Relaxed structures: I4/mmm Rb2HgO2(001) on Fm-3m CaS(100)

1 cell of Rb2HgO2(001) on 1 of CaS(100), with [100] along [011]; the film is strained by −1.7% and −1.7% in the plane and +1.0% along its normal. The learned potential PET-MAD placed the film on the substrate, for up to three pairs of terminations. DFT then relaxed up to 6 Å on each side of the interface, with the rest of the substrate held and the rest of the film rigid, and the same atoms of each slab alone.

The interface (7 Ca, 3 Hg, 6 O, 6 Rb and 7 S atoms), relaxed in r2SCAN+rVV10:
29
Lattice="4.0193 0 0 0 4.0193 0 0 0 51.84" pbc="T T F"
S 2.013 2.008 6.574
Ca 0.003 4.017 6.655
Ca 2.012 2.009 9.414
S 0.001 4.019 9.449
Ca 0 0 12.271
S 2.01 2.01 12.271
S 0 0 15.114
Ca 2.01 2.01 15.114
Ca 0 0 17.956
S 2.01 2.01 17.956
Ca 2.009 2.009 20.767
S 0 4.018 20.803
S 2.009 2.008 23.544
Ca 4.019 4.017 23.674
Rb 2.008 2.003 26.511
O 4.018 4.014 26.452
Hg 4.015 4.009 28.427
O 4.011 4.001 30.395
Rb 2.002 1.992 30.848
Rb 4.012 4.002 33.198
O 2.002 1.992 33.642
Hg 2.002 1.992 35.626
O 2.002 1.992 37.611
Rb 4.011 4.002 38.053
Rb 2.002 1.992 40.403
O 4.012 4.002 40.847
Hg 4.015 4.006 42.815
O 0 4.009 44.785
Rb 2.008 1.998 45.319

The strained slab of I4/mmm Rb2HgO2(001) alone (3 Hg, 6 O and 6 Rb atoms), relaxed in r2SCAN+rVV10:
15
Lattice="4.0193 0 0 0 4.0193 0 0 0 33.6" pbc="T T F"
Rb 2.002 1.986 7.16
O 4.012 3.997 7.637
Hg 4.01 3.994 9.605
O 4.007 3.991 11.573
Rb 1.998 1.982 12.026
Rb 4.008 3.991 14.376
O 1.998 1.981 14.82
Hg 1.998 1.982 16.805
O 1.998 1.982 18.789
Rb 4.007 3.991 19.232
Rb 1.998 1.982 21.582
O 4.008 3.991 22.026
Hg 4.011 3.995 23.994
O 4.015 3.998 25.963
Rb 2.004 1.987 26.498
